Relaxed structures: F-43m TiPtGe(110) on P63/mmc WSe2(0001)

3 cells of TiPtGe(110) on 8 of WSe2(0001), with [001] along [1-100]; the film is strained by +4.8% and −3.8% in the plane and +0.4% along its normal. The learned potential PET-MAD placed the film on the substrate, for up to three pairs of terminations. DFT then relaxed up to 6 Å on each side of the interface, with the rest of the substrate held and the rest of the film rigid, and the same atoms of each slab alone.

The interface (33 Ge, 33 Pt, 64 Se, 33 Ti and 32 W atoms), relaxed in r2SCAN+rVV10:
195
Lattice="0 5.7146 0 -13.1973 0 0 0 0 60.48" pbc="T T F"
Se -11.541 0.946 6.842
Se -8.242 0.946 6.842
Se -4.942 0.946 6.842
Se -1.643 0.946 6.842
Se -13.191 3.803 6.842
Se -9.892 3.803 6.842
Se -6.592 3.803 6.842
Se -3.293 3.803 6.842
W -13.194 1.898 8.505
W -9.894 1.898 8.505
W -6.595 1.898 8.505
W -3.296 1.898 8.505
W -11.544 4.755 8.505
W -8.245 4.755 8.505
W -4.945 4.755 8.505
W -1.646 4.755 8.505
Se -11.544 0.945 10.166
Se -8.245 0.945 10.166
Se -4.945 0.945 10.166
Se -1.646 0.945 10.166
Se -13.193 3.803 10.166
Se -9.894 3.803 10.166
Se -6.595 3.803 10.166
Se -3.296 3.803 10.166
Se -9.898 1.905 13.482
Se -6.599 1.905 13.482
Se -3.299 1.905 13.482
Se 0 1.905 13.482
Se -11.548 4.762 13.482
Se -8.248 4.762 13.482
Se -4.949 4.762 13.482
Se -1.65 4.762 13.482
W -11.548 0.952 15.148
W -8.248 0.952 15.148
W -4.949 0.952 15.148
W -1.65 0.952 15.148
W -9.898 3.81 15.148
W -6.599 3.81 15.148
W -3.299 3.81 15.148
W 0 3.81 15.148
Se -9.898 1.905 16.814
Se -6.599 1.905 16.814
Se -3.299 1.905 16.814
Se 0 1.905 16.814
Se -11.548 4.762 16.814
Se -8.248 4.762 16.814
Se -4.949 4.762 16.814
Se -1.65 4.762 16.814
Se -11.548 0.952 20.023
Se -8.248 0.952 20.023
Se -4.949 0.952 20.023
Se -1.65 0.952 20.023
Se -9.898 3.81 20.023
Se -6.599 3.81 20.023
Se -3.299 3.81 20.023
Se 0 3.81 20.023
W -9.898 1.905 21.69
W -6.599 1.905 21.69
W -3.299 1.905 21.69
W 0 1.905 21.69
W -11.548 4.762 21.69
W -8.248 4.762 21.69
W -4.949 4.762 21.69
W -1.65 4.762 21.69
Se -11.548 0.952 23.356
Se -8.248 0.952 23.356
Se -4.949 0.952 23.356
Se -1.65 0.952 23.356
Se -9.898 3.81 23.356
Se -6.599 3.81 23.356
Se -3.299 3.81 23.356
Se 0 3.81 23.356
Se -13.194 1.858 26.57
Se -9.871 1.851 26.627
Se -3.323 1.855 26.622
Se -11.531 4.719 26.576
Se -1.662 4.72 26.571
Se -6.6 1.821 26.66
Se -8.239 4.727 26.661
Se -4.957 4.725 26.653
W -1.641 0.896 28.249
W 0 3.789 28.224
W -11.554 0.896 28.253
W -4.936 0.905 28.345
W -6.595 3.716 28.293
W -9.923 3.759 28.277
W -3.273 3.766 28.272
W -8.259 0.908 28.354
Se -0.001 1.869 29.866
Se -9.978 1.882 29.97
Se -6.591 1.87 30.001
Se -3.222 1.882 29.96
Se -11.575 4.713 29.959
Se -8.252 4.653 29.998
Se -4.94 4.658 29.997
Se -1.622 4.718 29.955
Ti -13.139 3.727 32.409
Ti -8.717 3.696 32.515
Ti -4.379 3.697 32.51
Ge -13.148 0.747 32.628
Pt -10.913 2.202 32.603
Pt -6.548 2.167 32.581
Pt -2.176 2.208 32.616
Ge -8.746 0.737 32.737
Ge -4.343 0.74 32.729
Ti -10.95 0.649 34.61
Ti -6.547 0.633 34.644
Ti -2.142 0.651 34.609
Ge -6.547 3.531 34.67
Ge -10.946 3.564 34.666
Ge -2.146 3.572 34.672
Pt -13.142 4.902 34.674
Pt -8.74 4.906 34.738
Pt -4.355 4.907 34.733
Ge -13.145 0.65 36.77
Ge -8.751 0.662 36.793
Ge -4.342 0.662 36.792
Pt -10.952 2.065 36.755
Pt -6.546 2.062 36.766
Pt -2.141 2.066 36.755
Ti -13.145 3.46 36.764
Ti -8.747 3.451 36.789
Ti -4.346 3.452 36.788
Ti -10.946 0.615 38.878
Ti -6.547 0.615 38.878
Ti -2.148 0.615 38.878
Ge -10.945 3.511 38.878
Ge -6.546 3.511 38.878
Ge -2.147 3.511 38.878
Pt -13.144 4.917 38.878
Pt -8.745 4.917 38.878
Pt -4.346 4.917 38.878
Ge -13.145 0.654 40.985
Ge -8.746 0.654 40.985
Ge -4.346 0.654 40.985
Pt -10.945 2.059 40.986
Pt -6.546 2.059 40.986
Pt -2.147 2.059 40.986
Ti -13.145 3.472 40.985
Ti -8.746 3.472 40.985
Ti -4.347 3.472 40.985
Ti -10.946 0.615 43.093
Ti -6.547 0.615 43.093
Ti -2.148 0.615 43.093
Ge -10.945 3.511 43.093
Ge -6.546 3.511 43.093
Ge -2.147 3.511 43.093
Pt -13.144 4.917 43.093
Pt -8.745 4.917 43.093
Pt -4.346 4.917 43.093
Ge -13.145 0.654 45.201
Ge -8.746 0.654 45.201
Ge -4.346 0.654 45.201
Pt -10.945 2.059 45.201
Pt -6.546 2.059 45.201
Pt -2.147 2.059 45.201
Ti -13.145 3.472 45.201
Ti -8.746 3.472 45.201
Ti -4.347 3.472 45.201
Ti -10.946 0.615 47.309
Ti -6.547 0.615 47.309
Ti -2.148 0.615 47.309
Ge -10.945 3.511 47.308
Ge -6.546 3.511 47.308
Ge -2.147 3.511 47.308
Pt -13.144 4.917 47.309
Pt -8.745 4.917 47.309
Pt -4.346 4.917 47.309
Ge -13.144 0.663 49.394
Ge -8.745 0.663 49.394
Ge -4.346 0.663 49.394
Pt -10.947 2.068 49.419
Pt -6.548 2.068 49.419
Pt -2.148 2.068 49.419
Ti -13.145 3.476 49.4
Ti -8.745 3.476 49.4
Ti -4.346 3.476 49.4
Ti -10.944 0.611 51.538
Ti -6.545 0.611 51.538
Ti -2.146 0.611 51.538
Ge -10.943 3.534 51.494
Ge -6.544 3.534 51.494
Ge -2.145 3.534 51.494
Pt -13.146 4.903 51.485
Pt -8.746 4.903 51.485
Pt -4.347 4.903 51.485
Pt -10.943 2.032 53.502
Pt -6.544 2.032 53.502
Pt -2.145 2.032 53.502
Ti -13.142 3.438 53.547
Ti -8.743 3.438 53.547
Ti -4.344 3.438 53.547
Ge -13.143 0.653 53.66
Ge -8.744 0.653 53.66
Ge -4.345 0.653 53.66

The strained slab of F-43m TiPtGe(110) alone (33 Ge, 33 Pt and 33 Ti atoms), relaxed in r2SCAN+rVV10:
99
Lattice="0 5.7146 0 -13.1973 0 0 0 0 34.56" pbc="T T F"
Ge -13.143 0.556 6.664
Ge -8.744 0.556 6.664
Ge -4.345 0.556 6.664
Ti -13.143 3.447 6.815
Ti -8.744 3.447 6.815
Ti -4.345 3.447 6.815
Pt -10.944 2.039 6.859
Pt -6.545 2.039 6.859
Pt -2.146 2.039 6.859
Ti -10.944 0.567 8.813
Ti -6.545 0.567 8.813
Ti -2.146 0.567 8.813
Ge -10.944 3.494 8.866
Ge -6.545 3.494 8.866
Ge -2.146 3.494 8.866
Pt -13.143 4.846 8.883
Pt -8.744 4.846 8.883
Pt -4.345 4.846 8.883
Ge -13.144 0.613 10.962
Ge -8.745 0.613 10.962
Ge -4.346 0.613 10.962
Pt -10.944 2.017 10.956
Pt -6.545 2.017 10.956
Pt -2.146 2.017 10.956
Ti -13.144 3.413 10.969
Ti -8.745 3.413 10.969
Ti -4.346 3.413 10.969
Ti -10.945 0.57 13.065
Ti -6.546 0.57 13.065
Ti -2.147 0.57 13.065
Ge -10.944 3.466 13.065
Ge -6.545 3.466 13.065
Ge -2.146 3.466 13.065
Pt -13.143 4.871 13.065
Pt -8.744 4.871 13.065
Pt -4.345 4.871 13.065
Ge -13.144 0.609 15.172
Ge -8.745 0.609 15.172
Ge -4.345 0.609 15.172
Pt -10.944 2.014 15.173
Pt -6.545 2.014 15.173
Pt -2.146 2.014 15.173
Ti -13.144 3.427 15.172
Ti -8.745 3.427 15.172
Ti -4.346 3.427 15.172
Ti -10.945 0.57 17.28
Ti -6.546 0.57 17.28
Ti -2.147 0.57 17.28
Ge -10.944 3.466 17.28
Ge -6.545 3.466 17.28
Ge -2.146 3.466 17.28
Pt -13.143 4.871 17.28
Pt -8.744 4.871 17.28
Pt -4.345 4.871 17.28
Ge -13.144 0.609 19.388
Ge -8.745 0.609 19.388
Ge -4.345 0.609 19.388
Pt -10.944 2.014 19.388
Pt -6.545 2.014 19.388
Pt -2.146 2.014 19.388
Ti -13.144 3.427 19.388
Ti -8.745 3.427 19.388
Ti -4.346 3.427 19.388
Ti -10.945 0.57 21.495
Ti -6.546 0.57 21.495
Ti -2.147 0.57 21.495
Ge -10.944 3.466 21.495
Ge -6.545 3.466 21.495
Ge -2.146 3.466 21.495
Pt -13.143 4.871 21.496
Pt -8.744 4.871 21.496
Pt -4.345 4.871 21.496
Ge -13.143 0.618 23.581
Ge -8.744 0.618 23.581
Ge -4.345 0.618 23.581
Pt -10.946 2.023 23.606
Pt -6.546 2.023 23.606
Pt -2.147 2.023 23.606
Ti -13.143 3.431 23.587
Ti -8.744 3.431 23.587
Ti -4.345 3.431 23.587
Ti -10.943 0.566 25.725
Ti -6.544 0.566 25.725
Ti -2.145 0.566 25.725
Ge -10.942 3.489 25.681
Ge -6.543 3.489 25.681
Ge -2.144 3.489 25.681
Pt -13.144 4.858 25.672
Pt -8.745 4.858 25.672
Pt -4.346 4.858 25.672
Pt -10.942 1.987 27.689
Pt -6.543 1.987 27.689
Pt -2.144 1.987 27.689
Ti -13.141 3.393 27.733
Ti -8.742 3.393 27.733
Ti -4.343 3.393 27.733
Ge -13.142 0.608 27.846
Ge -8.743 0.608 27.846
Ge -4.344 0.608 27.846
